Relaxed structures from a DFT study of these cases:
- C in place of one Cu atom 1.0 Å below the Al-terminated θ-CuAl2(001) surface
- C in place of one Cu atom 3.5 Å below the Al-terminated θ-CuAl2(001) surface

They can include metastable forms, forms that only their symmetry keeps from distorting, and reference structures, such as a clean host or a free molecule. Many lattices were held, and may come from another functional. Learned potentials proposed many of the starting structures, and made any amorphous part.

A slab (48 Al, 1 C and 19 Cu atoms), relaxed in rev-vdW-DF2 with the first 24 atoms held:
68
Lattice="8.5418 0 0 0 8.5418 0 0 0 25.7" pbc="T T F"
Al 2.135 0.783 5.5
Al 5.054 2.135 5.5
Al 7.758 2.135 5.5
Al 2.135 3.488 5.5
Al 6.406 5.054 5.5
Al 0.783 6.406 5.5
Al 3.488 6.406 5.5
Al 6.406 7.758 5.5
Cu 0 0 6.717
Cu 4.271 0 6.717
Cu 0 4.271 6.717
Cu 4.271 4.271 6.717
Al 6.406 0.783 7.934
Al 0.783 2.135 7.934
Al 3.488 2.135 7.934
Al 6.406 3.488 7.934
Al 2.135 5.054 7.934
Al 5.054 6.406 7.934
Al 7.758 6.406 7.934
Al 2.135 7.758 7.934
Cu 0 0 9.15
Cu 4.271 0 9.15
Cu 0 4.271 9.15
Cu 4.271 4.271 9.15
Al 7.768 2.135 10.339
Al 2.135 3.499 10.34
Al 6.404 5.044 10.34
Al 0.771 6.408 10.341
Al 2.135 0.782 10.371
Al 5.051 2.136 10.372
Al 3.488 6.408 10.371
Al 6.405 7.76 10.372
Cu 4.269 0.001 11.567
Cu 8.539 0.001 11.556
Cu 4.269 4.273 11.556
Cu 8.539 4.272 11.556
Al 0.781 2.134 12.741
Al 6.401 3.488 12.741
Al 2.135 5.058 12.74
Al 7.754 6.411 12.74
Al 6.398 0.785 12.777
Al 3.485 2.131 12.776
Al 5.05 6.414 12.777
Al 2.138 7.762 12.777
Cu 4.268 0.002 13.995
Cu 8.538 0.002 13.996
Cu 4.267 4.273 13.996
Cu 8.539 4.273 13.998
Al 7.706 2.151 15.058
Al 2.119 3.442 15.059
Al 6.417 5.103 15.059
Al 0.827 6.395 15.06
Al 2.13 0.704 15.197
Al 4.968 2.14 15.199
Al 3.565 6.407 15.198
Al 6.404 7.842 15.2
Cu 8.538 0.001 16.538
Cu 4.266 4.274 16.538
Cu 4.268 0.004 16.587
Al 6.415 1.065 17.416
Al 3.204 2.148 17.417
Al 5.325 6.399 17.418
Al 2.123 7.486 17.419
Al 0.568 2.361 17.516
Al 6.622 3.702 17.522
Al 1.911 4.849 17.521
Al 7.962 6.189 17.521
C 8.537 4.276 17.777

A slab (48 Al, 1 C and 19 Cu atoms), relaxed in rev-vdW-DF2 with the first 24 atoms held:
68
Lattice="8.5418 0 0 0 8.5418 0 0 0 25.7" pbc="T T F"
Al 2.135 0.783 5.5
Al 5.054 2.135 5.5
Al 7.758 2.135 5.5
Al 2.135 3.488 5.5
Al 6.406 5.054 5.5
Al 0.783 6.406 5.5
Al 3.488 6.406 5.5
Al 6.406 7.758 5.5
Cu 0 0 6.717
Cu 4.271 0 6.717
Cu 0 4.271 6.717
Cu 4.271 4.271 6.717
Al 6.406 0.783 7.934
Al 0.783 2.135 7.934
Al 3.488 2.135 7.934
Al 6.406 3.488 7.934
Al 2.135 5.054 7.934
Al 5.054 6.406 7.934
Al 7.758 6.406 7.934
Al 2.135 7.758 7.934
Cu 0 0 9.15
Cu 4.271 0 9.15
Cu 0 4.271 9.15
Cu 4.271 4.271 9.15
Al 6.399 5.096 10.343
Al 0.785 6.424 10.344
Al 2.124 0.765 10.398
Al 5.06 2.145 10.383
Al 7.775 2.126 10.374
Al 2.135 3.474 10.38
Al 3.492 6.433 10.36
Al 6.406 7.821 10.391
Cu 8.53 4.283 11.526
Cu 0.041 0.01 11.646
Cu 4.233 0.05 11.588
Cu 4.27 4.306 11.561
Al 7.68 6.463 12.634
Al 6.511 0.828 12.736
Al 2.118 5.167 12.656
Al 0.741 2.142 12.775
Al 3.487 2.216 12.761
Al 6.386 3.562 12.752
Al 4.969 6.507 12.752
Al 2.055 7.869 13.001
Cu 8.531 4.367 13.916
Cu 4.445 0.207 14.008
Cu 4.222 4.42 14.002
Al 0.366 6.502 15.041
Al 2.291 1.181 15.146
Al 7.767 2.278 15.102
Al 6.368 5.18 15.135
Al 5.058 2.36 15.243
Al 2.091 3.823 15.209
Al 3.565 6.639 15.188
C 1.833 7.789 15.225
Al 6.451 7.931 15.188
Cu 0.067 0.17 16.343
Cu 8.517 4.49 16.44
Cu 4.208 4.517 16.536
Cu 4.42 0.273 16.624
Al 0.711 2.357 17.44
Al 2.209 7.822 17.384
Al 6.59 1.093 17.453
Al 3.347 2.361 17.481
Al 6.407 3.744 17.503
Al 5.181 6.613 17.454
Al 7.828 6.6 17.563
Al 2.041 5.023 17.722

A slab (48 Al, 1 C and 19 Cu atoms), relaxed in rev-vdW-DF2 with the first 24 atoms held:
68
Lattice="8.5418 0 0 0 8.5418 0 0 0 25.7" pbc="T T F"
Al 2.135 0.783 5.5
Al 5.054 2.135 5.5
Al 7.758 2.135 5.5
Al 2.135 3.488 5.5
Al 6.406 5.054 5.5
Al 0.783 6.406 5.5
Al 3.488 6.406 5.5
Al 6.406 7.758 5.5
Cu 0 0 6.717
Cu 4.271 0 6.717
Cu 0 4.271 6.717
Cu 4.271 4.271 6.717
Al 6.406 0.783 7.934
Al 0.783 2.135 7.934
Al 3.488 2.135 7.934
Al 6.406 3.488 7.934
Al 2.135 5.054 7.934
Al 5.054 6.406 7.934
Al 7.758 6.406 7.934
Al 2.135 7.758 7.934
Cu 0 0 9.15
Cu 4.271 0 9.15
Cu 0 4.271 9.15
Cu 4.271 4.271 9.15
Al 5.079 2.086 10.329
Al 7.761 2.146 10.285
Al 2.153 3.467 10.348
Al 6.414 7.733 10.327
Al 2.137 0.725 10.417
Al 6.421 5.022 10.393
Al 0.8 6.439 10.353
Al 3.505 6.365 10.406
Cu 0.072 4.33 11.538
Cu 4.318 4.152 11.581
Cu 4.288 8.469 11.583
Cu 0.003 0.014 11.672
Al 0.957 2.195 12.721
Al 6.525 3.37 12.719
Al 3.626 1.998 12.841
Al 2.231 4.999 12.769
Al 5.016 6.276 12.813
Al 7.808 6.383 12.791
Al 2.117 7.739 12.801
Al 6.344 0.258 12.875
C 7.618 1.698 13.123
Cu 4.367 4.099 14.038
Cu 0.114 4.331 13.982
Cu 4.271 8.391 14.109
Al 7.763 1.886 15.14
Al 0.857 6.409 15.123
Al 2.135 0.604 15.226
Al 2.179 3.329 15.166
Al 6.462 4.84 15.196
Al 4.997 1.974 15.347
Al 3.574 6.232 15.302
Al 6.437 7.527 15.289
Cu 0.03 4.054 16.403
Cu 0.005 8.378 16.393
Cu 4.267 4.109 16.607
Cu 4.29 8.344 16.656
Al 0.749 1.935 17.424
Al 2.091 4.932 17.441
Al 6.466 0.688 17.469
Al 3.379 1.967 17.545
Al 6.463 3.307 17.478
Al 5.293 6.194 17.512
Al 7.932 6.202 17.464
Al 2.09 7.571 17.496
